Relaxed crystal structures

Cd2OSe (I-42d), relaxed in HSE06:
{"group": "I-42d", "cell": {"a": 5.626, "c": 10.926}, "sites": [["Cd", "8d", 0.183, 0.25, 0.125], ["O", "4a", 0, 0, 0], ["Se", "4b", 0, 0, 0.5]]}
